Relaxed point defects in HgGa4P4Se (R3m)

Each is one defect in a periodic cell, named by the atoms that it adds and removes. Nearby atoms may have rearranged, and its site needn't be the most stable one. Unless it was free, the lattice is the bulk crystal's, which may come from another functional.

Se in place of one Ga atom (Ga27Hg7P28Se8, charge +1), relaxed in r2SCAN:
70
Lattice="-7.8072 -6.7612 0 1.9518 -10.1418 0 0 -2.2537 16.424" pbc="T T T"
Hg -5.858 -10.154 -0.001
Hg -1.96 -3.382 0.001
P -5.854 -16.907 2.421
P -3.908 -13.519 2.424
P -5.862 -10.132 2.438
P -1.949 -10.128 2.427
P -3.906 -6.754 2.434
P -0.009 -6.751 2.429
P -1.968 -3.365 2.437
Ga -5.854 -14.653 3.129
Ga -3.894 -11.267 3.136
Ga 0.007 -11.259 3.18
Ga -5.844 -7.882 3.183
Ga -1.95 -7.882 3.18
Ga -3.904 -4.508 3.184
Ga -0.006 -4.501 3.155
P -5.875 -14.828 5.503
P -3.737 -11.196 5.511
P -0.171 -4.417 5.522
P 0.021 -11.233 5.55
P -5.841 -7.896 5.555
P -1.956 -7.859 5.551
P -3.938 -4.497 5.558
Ga -3.881 -15.803 6.347
Se -5.83 -12.393 6.311
Ga -1.884 -12.411 6.343
Ga -3.88 -8.968 6.343
Ga -2.018 -5.643 6.348
Ga 0.005 -2.192 6.34
Ga -0.051 -9.014 6.361
P -3.91 -15.786 8.698
P -1.941 -12.393 8.697
P -3.9 -9.012 8.695
P -0.008 -9.017 8.707
P -1.969 -5.633 8.7
P -0.007 -2.247 8.694
P -5.851 -12.399 8.82
Ga -5.855 -16.907 9.475
Ga -3.851 -13.554 9.476
Ga -5.851 -10.098 9.477
Ga -1.951 -10.147 9.474
Ga -3.902 -6.767 9.477
Ga -0.038 -6.784 9.478
Ga -1.94 -3.386 9.473
P -5.858 -16.905 11.832
P -3.903 -13.523 11.836
P -5.856 -10.143 11.834
P -1.952 -10.144 11.832
P -3.905 -6.762 11.833
P -0.004 -6.762 11.835
P -1.951 -3.382 11.831
Ga -5.85 -14.656 12.579
Ga -1.941 -14.656 12.585
Ga -3.893 -11.273 12.585
Ga 0.006 -11.276 12.584
Ga -5.85 -7.888 12.582
Ga -1.952 -7.896 12.587
Ga 0.005 -4.511 12.582
Se -5.858 -14.651 14.983
Se -1.953 -14.648 14.986
Se -3.911 -11.27 14.988
Se 0.002 -11.27 14.987
Se -5.852 -7.893 14.983
Se -1.955 -7.886 14.988
Se -0.001 -4.517 14.984
Hg -3.904 -15.786 16.409
Hg -1.951 -12.395 16.413
Hg -7.802 -9.03 16.409
Hg -3.901 -9.021 16.422
Hg -0.004 -9.02 16.414

P in place of one Se atom (Ga28Hg7P29Se6, charge -1), relaxed in r2SCAN:
70
Lattice="-7.8072 -6.7612 0 1.9518 -10.1418 0 0 -2.2537 16.424" pbc="T T T"
Hg -3.906 -6.757 0
P -5.863 -16.888 2.42
P -3.896 -13.528 2.425
P -5.858 -10.129 2.416
P -1.965 -10.145 2.418
P -3.909 -6.761 2.438
P -0.012 -6.761 2.421
P -1.948 -3.374 2.423
Ga -5.853 -14.64 3.186
Ga -3.908 -11.277 3.183
Ga 0.003 -11.265 3.174
Ga -5.861 -7.89 3.176
Ga -1.944 -7.897 3.176
Ga -3.891 -4.507 3.181
Ga 0.015 -4.511 3.182
P -5.861 -14.644 5.561
P -3.908 -11.264 5.559
P -0.005 -11.265 5.554
P -5.862 -7.884 5.554
P -1.956 -7.889 5.554
P -3.904 -4.503 5.559
P -0.004 -4.504 5.56
Ga -3.9 -15.776 6.325
Ga -5.852 -12.395 6.33
Ga -1.949 -12.396 6.328
Ga -3.901 -9.016 6.326
Ga 0.005 -9.016 6.327
Ga -1.946 -5.64 6.327
Ga 0.003 -2.253 6.327
P -3.908 -15.773 8.693
P -5.86 -12.401 8.696
P -1.955 -12.399 8.696
P -3.909 -9.015 8.692
P -0.002 -9.017 8.694
P -1.951 -5.639 8.695
P -0.004 -2.251 8.693
Ga -5.849 -16.905 9.48
Ga -3.901 -13.528 9.483
Ga -5.853 -10.15 9.464
Ga -1.948 -10.146 9.466
Ga -3.9 -6.764 9.465
Ga 0.007 -6.772 9.484
Ga -1.945 -3.387 9.467
P -5.855 -16.897 11.845
P -3.918 -13.529 11.85
P -5.859 -10.152 11.823
P -1.948 -10.141 11.827
P -3.91 -6.762 11.825
P -1.952 -3.385 11.825
P 0.013 -6.777 11.851
Ga -1.945 -14.65 12.593
Ga -3.889 -11.272 12.596
Ga 0.011 -11.283 12.596
Ga -5.852 -7.906 12.594
Ga -1.952 -7.887 12.598
Ga 0 -4.519 12.597
Ga -5.846 -14.662 12.712
P -5.865 -14.658 15.028
Se -1.944 -14.7 14.984
Se -3.929 -11.253 14.989
Se -0.05 -11.264 14.987
Se -5.837 -7.866 14.985
Se -1.949 -7.905 14.992
Se 0.033 -4.472 14.988
Hg -4.106 -15.659 16.406
Hg -5.85 -12.633 16.392
Hg -1.987 -12.447 16.388
Hg 1.94 -12.352 16.391
Hg 0.189 -8.914 16.398
Hg -1.905 -5.634 16.396

P in place of one Hg atom (Ga28Hg6P29Se7, charge +3), loosely relaxed in r2SCAN:
70
Lattice="-7.8072 -6.7612 0 1.9518 -10.1418 0 0 -2.2537 16.424" pbc="T T T"
Hg -4.066 -13.36 0.086
Hg -2.077 -10.388 0.08
Hg -5.574 -10.102 0.06
Hg -3.699 -6.759 0.093
Hg 0.001 -6.641 0.069
Hg -2.103 -3.432 0.099
P -5.865 -16.901 2
P -3.901 -13.513 2.484
P -5.858 -10.165 2.462
P -1.988 -10.142 2.477
P -0.029 -6.759 2.472
P -3.901 -6.749 2.484
P -1.957 -3.394 2.493
Ga -5.861 -14.643 3.111
Ga -0.013 -11.266 3.111
Ga -5.853 -7.904 3.105
Ga -1.959 -7.896 3.241
Ga -3.905 -4.51 3.246
Ga 0.004 -4.517 3.233
Ga -3.911 -11.275 3.265
P -5.867 -14.692 5.501
P 0.032 -11.238 5.502
P -5.898 -7.868 5.501
P -3.915 -11.269 5.597
P -1.962 -7.887 5.589
P -3.911 -4.497 5.59
P -0.007 -4.511 5.582
Ga -3.909 -15.781 6.313
Ga -5.859 -12.428 6.299
Ga -1.924 -12.377 6.302
Ga -3.923 -9.009 6.312
Ga 0.004 -9.013 6.325
Ga -1.957 -5.638 6.343
Ga 0 -2.252 6.31
P -3.92 -15.778 8.685
P -5.861 -12.417 8.675
P -1.931 -12.387 8.68
P -3.914 -9.018 8.696
P 0.005 -9 8.704
P -1.976 -5.642 8.72
P -0.002 -2.249 8.686
Ga -5.856 -16.909 9.439
Ga -3.887 -13.522 9.413
Ga -5.856 -10.16 9.41
Ga -1.929 -10.147 9.439
Ga -1.938 -3.386 9.435
Ga -3.932 -6.779 9.453
Ga 0 -6.745 9.456
P -5.86 -16.897 11.845
P -3.9 -13.518 11.798
P -5.848 -10.159 11.823
P -1.933 -10.146 11.849
P -1.961 -3.387 11.842
P -3.929 -6.778 11.861
P -0.001 -6.743 11.863
Ga -1.966 -14.659 12.548
Ga -5.836 -14.637 12.55
Ga -3.879 -11.285 12.549
Ga 0.037 -11.294 12.548
Ga -5.889 -7.924 12.526
Ga -1.949 -7.894 12.549
Ga 0.007 -4.474 12.541
Se -2.021 -14.771 14.968
Se -5.919 -14.558 14.973
Se -3.76 -11.194 14.973
Se -1.918 -7.84 14.972
Se 0.102 -11.383 15.193
Se -6.015 -7.98 15.193
Se 0.018 -4.349 15.2
P -0.002 -2.262 16.031

P in place of one Hg atom (Ga28Hg6P29Se7, charge +1), loosely relaxed in r2SCAN:
70
Lattice="-7.8072 -6.7612 0 1.9518 -10.1418 0 0 -2.2537 16.424" pbc="T T T"
Hg -4.098 -13.453 0.092
Hg -1.998 -10.33 0.094
Hg -5.653 -10.019 0.085
Hg -0.008 -6.77 0.058
Hg -3.806 -6.703 0.094
Hg -2.014 -3.305 0.097
P -5.856 -16.943 2.408
P -3.929 -13.556 2.51
P -1.939 -10.173 2.512
P -5.852 -10.142 2.502
P -3.937 -6.774 2.51
P 0.011 -6.813 2.486
P -1.943 -3.375 2.513
Ga -5.851 -14.777 3.24
Ga -3.9 -11.296 3.245
Ga -1.958 -7.907 3.212
Ga -3.892 -4.518 3.228
Ga 0.014 -4.549 3.199
Ga 0.082 -11.249 3.26
Ga -5.929 -7.876 3.25
P -5.863 -14.651 5.596
P -3.914 -11.277 5.599
P -0.017 -11.28 5.612
P -5.847 -7.897 5.605
P -1.956 -7.9 5.576
P -3.91 -4.51 5.59
P -0.002 -4.514 5.57
Ga -3.903 -15.786 6.332
Ga -5.859 -12.411 6.336
Ga -1.956 -12.405 6.347
Ga -3.897 -9.024 6.341
Ga 0.006 -9.025 6.335
Ga -1.946 -5.65 6.321
Ga 0.005 -2.259 6.328
P -3.904 -15.771 8.696
P -5.861 -12.402 8.703
P -1.961 -12.396 8.71
P -3.904 -9.015 8.703
P -0.01 -9.011 8.699
P -1.952 -5.64 8.689
P -0.003 -2.258 8.695
Ga -5.852 -16.9 9.416
Ga -5.846 -10.155 9.422
Ga -1.95 -10.141 9.447
Ga -3.899 -6.762 9.434
Ga -1.949 -3.392 9.421
Ga -3.9 -13.528 9.456
Ga 0.003 -6.765 9.452
P -5.862 -16.881 11.788
P -3.909 -13.521 11.833
P -5.842 -10.149 11.795
P -1.967 -10.127 11.82
P -3.901 -6.754 11.813
P -0.006 -6.757 11.836
P -1.969 -3.386 11.794
Ga 0.007 -11.27 12.448
Ga -5.862 -7.893 12.447
Ga 0.006 -4.485 12.479
Ga -1.955 -14.652 12.561
Ga -5.849 -14.645 12.576
Ga -3.891 -11.279 12.57
Ga -1.952 -7.884 12.573
Se 0.051 -11.352 14.888
Se -5.973 -7.935 14.899
Se 0.025 -4.334 14.947
Se -2.026 -14.746 14.988
Se -5.935 -14.543 15.001
Se -3.777 -11.188 14.997
Se -1.933 -7.818 15.004
P -0.007 -2.198 15.738

P in place of one Ga atom (Ga27Hg7P29Se7, charge +1, atomic moments summing to 0.5 μB), loosely relaxed in r2SCAN:
70
Lattice="-7.8072 -6.7612 0 1.9518 -10.1418 0 0 -2.2537 16.424" pbc="T T T"
Hg -5.864 -16.846 0.025
Hg -2.004 -10.196 0.025
Hg -5.87 -10.147 0.001
Hg -1.916 -3.37 0.012
P -3.906 -13.521 2.418
P -5.866 -10.13 2.446
P -0.017 -6.756 2.428
P -3.907 -6.749 2.423
P -5.861 -16.871 2.468
P -1.977 -10.147 2.467
P -1.949 -3.368 2.456
Ga -5.855 -14.605 3.18
Ga -3.927 -11.291 3.185
Ga 0.005 -11.259 3.19
Ga -5.847 -7.873 3.184
Ga -1.961 -7.887 3.182
Ga -3.899 -4.505 3.183
Ga 0.009 -4.518 3.186
P -5.866 -14.592 5.602
P -3.873 -11.306 5.598
P 0.037 -11.229 5.555
P -5.864 -7.87 5.556
P -1.98 -7.891 5.552
P -3.921 -4.487 5.556
P -0.058 -4.526 5.583
P -5.828 -12.385 6.301
Ga -1.879 -12.401 6.349
Ga -3.919 -9.002 6.344
Ga -2.008 -5.66 6.343
Ga 0.012 -2.237 6.339
Ga -3.883 -15.759 6.355
Ga -0.03 -8.988 6.361
P -5.84 -12.408 8.594
P -3.907 -15.786 8.701
P -1.933 -12.394 8.699
P -3.899 -9.014 8.694
P -0.002 -9.021 8.705
P -1.966 -5.638 8.694
P -0.006 -2.253 8.691
Ga -3.863 -13.542 9.438
Ga -5.849 -10.124 9.43
Ga -0.012 -6.774 9.431
Ga -5.852 -16.911 9.475
Ga -1.948 -10.148 9.472
Ga -3.9 -6.769 9.474
Ga -1.936 -3.393 9.472
P -5.854 -16.912 11.834
P -3.913 -13.515 11.806
P -5.856 -10.168 11.798
P -1.945 -10.142 11.831
P -3.902 -6.766 11.828
P 0.018 -6.751 11.801
P -1.951 -3.383 11.831
Ga -5.845 -14.656 12.571
Ga -1.951 -14.653 12.57
Ga -3.891 -11.273 12.578
Ga 0.009 -11.278 12.595
Ga -5.845 -7.908 12.563
Ga -1.934 -7.886 12.566
Ga 0.006 -4.513 12.587
Se -1.945 -14.667 14.978
Se -5.863 -14.648 14.978
Se -3.91 -11.274 14.985
Se -0.04 -11.295 15.003
Se -5.854 -7.906 14.97
Se -1.936 -7.863 14.974
Se 0.011 -4.47 14.995
Hg -3.905 -15.791 16.396
Hg -3.88 -9.013 16.405
Hg -0.007 -9.041 16.407

Hg in place of one Se atom (Ga28Hg8P28Se6, charge +2), relaxed in r2SCAN:
70
Lattice="-7.8072 -6.7612 0 1.9518 -10.1418 0 0 -2.2537 16.424" pbc="T T T"
Hg -1.821 -9.984 0.031
Hg -2.1 -3.404 0.021
Hg 0.027 -0.17 0.042
Hg -3.703 -13.635 0.08
Hg -5.874 -9.922 0.133
Hg -0.195 -6.848 0.128
P -3.918 -6.766 2.442
P -5.859 -16.915 2.464
P -3.916 -13.518 2.485
P -5.866 -10.144 2.525
P -1.95 -10.124 2.456
P -0.004 -6.756 2.522
P -1.972 -3.379 2.452
Ga -5.849 -14.673 3.221
Ga -3.882 -11.263 3.212
Ga -0.003 -11.273 3.212
Ga -5.85 -7.875 3.246
Ga -1.973 -7.89 3.24
Ga -3.897 -4.524 3.217
Ga -0.025 -4.499 3.233
P -5.86 -14.652 5.58
P -3.899 -11.261 5.571
P -0.006 -11.267 5.568
P -5.858 -7.889 5.595
P -1.964 -7.88 5.589
P -3.912 -4.505 5.573
P -0.013 -4.504 5.583
Ga -3.897 -15.78 6.33
Ga -5.848 -12.394 6.314
Ga -1.943 -12.397 6.324
Ga -3.9 -9.019 6.341
Ga -0.001 -9.02 6.322
Ga -1.958 -5.631 6.331
Ga -0.003 -2.255 6.328
P -3.897 -15.775 8.69
P -5.854 -12.39 8.681
P -1.936 -12.39 8.685
P -3.902 -9.013 8.704
P -0.005 -9.015 8.687
P -1.969 -5.622 8.694
P 0 -2.264 8.689
Ga -5.846 -16.915 9.393
Ga -3.883 -13.517 9.397
Ga -5.846 -10.144 9.441
Ga -1.947 -10.146 9.445
Ga -0.002 -6.759 9.395
Ga -3.896 -6.766 9.455
Ga -1.941 -3.381 9.46
P -5.848 -16.935 11.777
P -3.871 -13.503 11.78
P -1.957 -10.15 11.823
P -5.856 -10.132 11.818
P -3.884 -6.765 11.833
P -0.02 -6.743 11.786
P -1.948 -3.376 11.843
Ga -5.84 -14.655 12.218
Ga -1.932 -14.668 12.563
Ga -3.913 -11.263 12.555
Ga -0.004 -11.264 12.55
Ga -5.824 -7.884 12.554
Ga -1.933 -7.915 12.56
Ga 0.024 -4.498 12.552
Hg -5.87 -14.639 14.862
Se -2.014 -14.536 14.985
Se -3.929 -11.353 14.984
Se 0.139 -11.201 14.977
Se -5.909 -7.866 14.979
Se -1.94 -7.919 14.988
Se -0.028 -4.641 14.979
Hg -3.957 -9.068 16.416

Hg in place of one Se atom (Ga28Hg8P28Se6, charge -2), relaxed in r2SCAN:
70
Lattice="-7.8072 -6.7612 0 1.9518 -10.1418 0 0 -2.2537 16.424" pbc="T T T"
Hg -3.677 -13.003 0.004
Hg 0.126 -6.14 0.221
Hg -5.552 -10.896 0.411
P -5.881 -16.936 2.341
P -1.983 -10.178 2.392
P -3.94 -6.812 2.388
P -1.955 -3.446 2.41
P -3.882 -13.583 2.49
P -0.068 -6.836 2.626
P -5.889 -10.178 2.692
Ga -0.003 -11.31 3.11
Ga -5.858 -14.702 3.174
Ga -2.011 -7.965 3.227
Ga -5.887 -7.885 3.185
Ga -3.904 -4.566 3.182
Ga -3.886 -11.34 3.27
Ga -0.043 -4.583 3.307
P -5.864 -14.689 5.549
P -0.005 -11.295 5.5
P -3.887 -11.306 5.626
P -5.877 -7.904 5.562
P -2.014 -7.938 5.595
P -3.897 -4.554 5.561
P -0.036 -4.546 5.639
Ga -3.904 -15.802 6.325
Ga -5.857 -12.441 6.333
Ga -1.916 -12.438 6.315
Ga -0.017 -9.05 6.294
Ga -0.013 -2.285 6.306
Ga -3.937 -9.055 6.37
Ga -1.978 -5.687 6.358
P -3.919 -15.797 8.67
P -5.865 -12.426 8.697
P -1.92 -12.412 8.662
P -3.933 -9.041 8.727
P -0.021 -9.044 8.659
P -1.991 -5.654 8.7
P -0.006 -2.303 8.651
Ga -5.865 -16.969 9.384
Ga -3.864 -13.537 9.409
Ga -0.033 -6.785 9.426
Ga -5.87 -10.174 9.491
Ga -1.954 -10.176 9.463
Ga -3.931 -6.781 9.475
Ga -1.936 -3.4 9.478
P -5.879 -16.981 11.7
P -3.896 -13.527 11.732
P -1.959 -10.164 11.819
P -3.941 -6.772 11.82
P -0.046 -6.768 11.756
P -1.952 -3.392 11.836
P -5.886 -10.152 11.855
Ga -5.861 -14.714 12.273
Ga -1.958 -14.66 12.563
Ga -3.912 -11.294 12.572
Ga 0.002 -11.279 12.615
Ga -5.879 -7.888 12.62
Ga -1.98 -7.903 12.559
Ga -0.015 -4.545 12.64
Hg -5.841 -14.746 14.669
Se -1.589 -14.471 14.913
Se -2.108 -8.071 14.923
Se -4.111 -11.471 14.968
Se 0.102 -10.931 15.006
Se -5.941 -7.61 15.019
Se 0.269 -4.691 15.017
Hg -0.078 -2.373 16.246
Hg -1.905 -12.095 16.339
Hg -4.171 -9.157 16.329
Hg -1.797 -5.835 16.358

Hg in place of one Se atom (Ga28Hg8P28Se6, charge +1, atomic moments summing to 0.5 μB), relaxed in r2SCAN:
70
Lattice="-7.8072 -6.7612 0 1.9518 -10.1418 0 0 -2.2537 16.424" pbc="T T T"
Hg 0.027 -0.179 0.002
Hg -3.773 -13.549 0.107
Hg -5.924 -10.195 0.158
Hg 0.022 -6.682 0.156
P -5.861 -16.906 2.44
P -1.96 -10.12 2.43
P -3.926 -6.765 2.428
P -1.972 -3.377 2.421
P -3.913 -13.514 2.521
P -5.873 -10.14 2.567
P -0.013 -6.757 2.567
Ga -5.852 -14.671 3.237
Ga -3.885 -11.255 3.233
Ga -0.005 -11.268 3.182
Ga -5.86 -7.867 3.237
Ga -1.984 -7.895 3.231
Ga -3.889 -4.521 3.204
Ga -0.034 -4.498 3.251
P -0.001 -11.265 5.546
P -5.86 -14.656 5.591
P -3.893 -11.262 5.589
P -5.861 -7.885 5.593
P -1.972 -7.878 5.587
P -3.909 -4.504 5.564
P -0.021 -4.504 5.594
Ga -3.892 -15.779 6.334
Ga -5.851 -12.393 6.32
Ga -1.928 -12.395 6.321
Ga -3.902 -9.017 6.349
Ga -0.01 -9.023 6.32
Ga -1.965 -5.629 6.337
Ga -0.005 -2.257 6.328
P -3.892 -15.773 8.688
P -5.852 -12.39 8.681
P -1.926 -12.387 8.675
P -3.903 -9.014 8.71
P -0.007 -9.02 8.68
P -1.972 -5.63 8.693
P 0 -2.267 8.682
Ga -5.844 -16.921 9.39
Ga -3.872 -13.511 9.395
Ga -0.004 -6.761 9.399
Ga -5.847 -10.145 9.453
Ga -1.945 -10.149 9.456
Ga -3.896 -6.766 9.468
Ga -1.939 -3.386 9.46
P -5.842 -16.934 11.741
P -3.867 -13.502 11.747
P -1.947 -10.152 11.832
P -5.857 -10.139 11.827
P -3.884 -6.761 11.843
P -0.011 -6.755 11.762
P -1.944 -3.375 11.843
Ga -5.822 -14.661 12.295
Ga -1.944 -14.654 12.563
Ga -3.903 -11.277 12.559
Ga 0.022 -11.258 12.56
Ga -5.838 -7.882 12.55
Ga -1.923 -7.905 12.565
Ga 0.019 -4.522 12.551
Hg -5.836 -14.662 14.815
Se -2.023 -14.513 14.99
Se -4.017 -11.376 14.992
Se 0.142 -11.144 14.992
Se -1.923 -7.989 14.994
Se -5.915 -7.812 14.98
Se -0.009 -4.654 14.981
Hg -1.85 -12.156 16.414
Hg -3.999 -9.082 16.395
Hg -2.114 -5.709 16.39

Hg in place of one Se atom (Ga28Hg8P28Se6, charge -1, atomic moments summing to 0.6 μB), loosely relaxed in r2SCAN:
70
Lattice="-7.8072 -6.7612 0 1.9518 -10.1418 0 0 -2.2537 16.424" pbc="T T T"
Hg -3.735 -13.165 0.085
Hg 0.085 -6.315 0.188
Hg -5.715 -10.888 0.342
P -5.872 -16.917 2.375
P -1.979 -10.148 2.409
P -3.942 -6.789 2.393
P -1.952 -3.415 2.412
P -3.893 -13.547 2.529
P -5.88 -10.151 2.647
P -0.056 -6.796 2.605
Ga -0.004 -11.288 3.131
Ga -5.865 -14.686 3.196
Ga -5.879 -7.87 3.205
Ga -2.01 -7.931 3.226
Ga -3.888 -4.549 3.183
Ga -3.892 -11.29 3.274
Ga -0.031 -4.541 3.298
P -0.002 -11.288 5.511
P -5.867 -14.684 5.567
P -3.884 -11.287 5.626
P -5.874 -7.896 5.577
P -2.004 -7.912 5.591
P -3.9 -4.535 5.557
P -0.032 -4.538 5.628
Ga -3.898 -15.794 6.326
Ga -5.852 -12.427 6.323
Ga -1.915 -12.425 6.315
Ga -0.024 -9.045 6.299
Ga -1.977 -5.664 6.35
Ga -0.012 -2.284 6.308
Ga -3.925 -9.039 6.367
P -3.908 -15.798 8.673
P -5.861 -12.423 8.685
P -1.922 -12.421 8.664
P -3.919 -9.043 8.723
P -0.023 -9.043 8.66
P -1.993 -5.654 8.695
P -0.001 -2.301 8.652
Ga -5.861 -16.965 9.359
Ga -3.867 -13.537 9.397
Ga -0.03 -6.782 9.404
Ga -5.859 -10.175 9.47
Ga -1.952 -10.184 9.456
Ga -3.921 -6.79 9.474
Ga -1.934 -3.405 9.467
P -5.862 -16.984 11.677
P -3.885 -13.538 11.726
P -0.035 -6.783 11.74
P -5.876 -10.164 11.84
P -1.959 -10.182 11.825
P -3.918 -6.779 11.832
P -1.943 -3.403 11.84
Ga -5.847 -14.722 12.257
Ga -1.953 -14.666 12.565
Ga -3.915 -11.315 12.582
Ga 0.018 -11.282 12.582
Ga -5.869 -7.898 12.587
Ga -1.952 -7.923 12.561
Ga 0.001 -4.563 12.607
Hg -5.817 -14.8 14.669
Se -1.767 -14.479 14.964
Se -4.108 -11.479 15.001
Se 0.131 -11.012 14.997
Se -2.052 -8.031 14.962
Se -5.93 -7.657 15.001
Se 0.23 -4.697 15.006
Hg -4.134 -9.149 16.338
Hg -0.026 -2.405 16.308
Hg -1.89 -12.072 16.364
Hg -1.852 -5.73 16.351

Hg in place of one P atom (Ga28Hg8P27Se7, charge +1), loosely relaxed in r2SCAN:
70
Lattice="-7.8072 -6.7612 0 1.9518 -10.1418 0 0 -2.2537 16.424" pbc="T T T"
Hg 0.083 -7.169 0.007
Hg -6.699 -7.28 0.309
P -5.879 -10.235 2.325
P -3.757 -6.702 2.343
P -3.943 -13.592 2.421
P -2.097 -10.127 2.401
P -0.067 -6.683 2.407
P -1.993 -3.288 2.412
Hg 1.714 -10.019 2.593
Ga -5.64 -7.973 2.924
Ga -3.994 -11.335 3.195
Ga -1.934 -7.883 3.229
Ga -3.912 -4.5 3.199
Ga -0.061 -4.414 3.179
Ga -5.969 -14.292 3.383
Ga -0.381 -11.31 3.375
P -5.931 -7.837 5.376
P -0.046 -4.477 5.538
P -3.966 -11.251 5.552
P -2.001 -7.846 5.569
P -3.947 -4.478 5.557
P -5.926 -14.59 5.665
P -0.103 -11.245 5.661
Ga -3.935 -15.767 6.297
Ga -3.964 -8.983 6.273
Ga -1.986 -5.594 6.332
Ga -0.029 -2.226 6.277
Ga -2.043 -12.393 6.388
Ga -5.905 -12.326 6.382
Ga -0.08 -8.98 6.388
P -3.938 -15.775 8.668
P -5.892 -12.361 8.721
P -1.998 -12.387 8.727
P -3.946 -8.993 8.655
P -0.036 -8.992 8.73
P -1.981 -5.607 8.686
P -0.018 -2.235 8.652
Ga -3.921 -6.749 9.439
Ga -5.878 -16.906 9.454
Ga -3.938 -13.525 9.46
Ga -5.872 -10.113 9.467
Ga -1.983 -10.13 9.471
Ga -0.028 -6.735 9.467
Ga -1.963 -3.36 9.455
P -5.872 -16.912 11.817
P -3.914 -13.517 11.822
P -5.859 -10.134 11.829
P -3.915 -6.758 11.805
P -0.01 -6.748 11.819
P -1.962 -3.362 11.824
P -1.975 -10.131 11.852
Ga -5.851 -14.658 12.53
Ga -1.952 -14.657 12.554
Ga -3.905 -11.27 12.604
Ga -0.012 -11.258 12.631
Ga -5.856 -7.891 12.558
Ga -1.957 -7.876 12.566
Ga 0.005 -4.501 12.56
Se -5.895 -14.793 14.93
Se -1.985 -14.656 14.974
Se 0.332 -11.55 15.025
Se -3.86 -11.298 15.022
Se -1.673 -7.85 14.965
Se -5.709 -7.841 14.963
Se -0.002 -4.474 14.973
Hg -5.876 -12.6 16.279
Hg -3.593 -8.946 16.294
Hg -3.934 -15.75 16.416
Hg -1.768 -12.361 16.374
Hg -1.984 -5.606 16.388

Hg in place of one P atom (Ga28Hg8P27Se7, charge +3), loosely relaxed in r2SCAN:
70
Lattice="-7.8072 -6.7612 0 1.9518 -10.1418 0 0 -2.2537 16.424" pbc="T T T"
Hg -1.739 -10.2 0.032
Hg -5.794 -10.046 0.033
Hg -2.184 -3.524 0.025
Hg -3.816 -7.059 0.052
Hg 0.047 -6.489 0.062
Hg -5.89 -16.864 2.24
P -3.884 -13.53 2.414
P -1.977 -3.413 2.444
P -5.894 -10.168 2.454
P -1.992 -10.137 2.45
P -3.855 -6.747 2.455
P -0.02 -6.709 2.474
Ga -3.941 -11.288 3.251
Ga -1.918 -7.897 3.293
Ga -3.921 -4.518 3.27
Ga -0.033 -4.46 3.305
Ga -5.849 -14.248 3.377
Ga -0.343 -11.463 3.382
Ga -5.52 -8.074 3.399
P -5.87 -14.645 5.643
P -3.917 -11.265 5.601
P -0.004 -11.263 5.644
P -1.968 -7.872 5.627
P -3.913 -4.502 5.606
P -0.015 -4.504 5.629
P -5.882 -7.872 5.654
Ga -3.89 -15.75 6.394
Ga -5.857 -12.365 6.407
Ga -1.979 -12.41 6.398
Ga -3.888 -9.031 6.401
Ga -0.029 -9.001 6.394
Ga -1.961 -5.624 6.393
Ga -0.009 -2.278 6.401
P -3.911 -15.77 8.735
P -5.862 -12.391 8.747
P -1.955 -12.391 8.739
P -3.919 -9.012 8.743
P -0.004 -9.014 8.734
P -1.959 -5.628 8.734
P -0.01 -2.246 8.741
Ga -5.851 -16.905 9.489
Ga -3.9 -13.523 9.485
Ga -5.865 -10.14 9.5
Ga -1.952 -10.14 9.477
Ga -3.899 -6.755 9.477
Ga -0.004 -6.765 9.477
Ga -1.947 -3.381 9.495
P -3.902 -13.516 11.846
P -1.97 -10.133 11.838
P 0.003 -6.781 11.834
P -3.887 -6.744 11.834
P -5.854 -16.91 11.859
P -5.869 -10.134 11.871
P -1.946 -3.372 11.866
Ga -5.844 -14.663 12.558
Ga -1.936 -14.643 12.572
Ga -3.912 -11.262 12.566
Ga -0.019 -11.26 12.569
Ga -5.822 -7.869 12.562
Ga -1.944 -7.888 12.576
Ga 0.007 -4.546 12.557
Se -5.851 -14.59 14.987
Se -1.967 -14.623 15.003
Se -3.837 -11.398 14.993
Se -0.059 -11.057 15.013
Se -2.002 -7.962 15.006
Se -5.574 -7.806 14.996
Se -0.086 -4.777 14.996
Hg -7.719 -9.067 15.391
Hg -3.999 -15.726 16.409

Hg in place of one P atom (Ga28Hg8P27Se7, charge -1), loosely relaxed in r2SCAN:
70
Lattice="-7.8072 -6.7612 0 1.9518 -10.1418 0 0 -2.2537 16.424" pbc="T T T"
Hg -5.702 -10.204 0.05
Hg 0.098 -6.921 0.024
Hg -4.066 -6.703 0.031
Hg -0.127 -1.057 0.049
Hg -4.004 -13.899 0.055
Hg -2.113 -3.55 0.06
Hg -5.825 -16.794 2.415
P -2.137 -10.053 2.397
P -3.919 -13.526 2.486
P -5.88 -10.044 2.477
P -3.734 -6.67 2.451
P 0.062 -6.661 2.474
P -2.013 -3.263 2.489
Ga -0.218 -11.101 3.132
Ga -3.996 -11.244 3.194
Ga -1.86 -7.829 3.191
Ga -5.648 -7.743 3.187
Ga -0.038 -4.382 3.194
Ga -3.9 -4.455 3.255
Ga -5.86 -14.494 3.418
P -0.02 -11.211 5.533
P -3.905 -11.223 5.574
P -5.811 -7.836 5.578
P -1.931 -7.84 5.571
P -3.906 -4.464 5.618
P 0 -4.444 5.578
P -5.849 -14.571 5.723
Ga -1.944 -12.346 6.344
Ga -3.872 -8.971 6.345
Ga -1.936 -5.591 6.343
Ga 0.011 -2.179 6.303
Ga -3.878 -15.752 6.393
Ga -5.846 -12.31 6.391
Ga 0.001 -8.995 6.357
P -1.96 -12.356 8.71
P -5.859 -12.344 8.741
P -3.879 -8.981 8.716
P -0.003 -9.007 8.71
P -1.951 -5.6 8.71
P -0.003 -2.202 8.687
P -3.887 -15.745 8.754
Ga 0.003 -6.763 9.446
Ga -5.843 -16.872 9.499
Ga -3.895 -13.487 9.494
Ga -5.842 -10.086 9.462
Ga -1.937 -10.119 9.509
Ga -3.88 -6.739 9.513
Ga -1.95 -3.339 9.464
P -0.023 -13.452 11.826
P -5.844 -10.071 11.81
P 0.008 -6.727 11.783
P -5.853 -16.865 11.863
P -3.895 -13.482 11.86
P -1.957 -10.096 11.872
P -3.876 -6.718 11.885
Ga 0.004 -4.437 12.465
Ga -5.853 -14.607 12.608
Ga -1.93 -14.618 12.644
Ga -3.916 -11.233 12.605
Ga -0.007 -11.221 12.646
Ga -5.824 -7.842 12.636
Ga -1.913 -7.845 12.638
Se -0.026 -5.169 14.688
Se -5.775 -14.709 15.026
Se 0.203 -11.432 15.027
Se -3.867 -11.262 15.001
Se -6.114 -8.174 15.002
Se -2.058 -14.757 15.053
Se -1.958 -8.057 15.05
Hg -1.849 -12.392 16.373
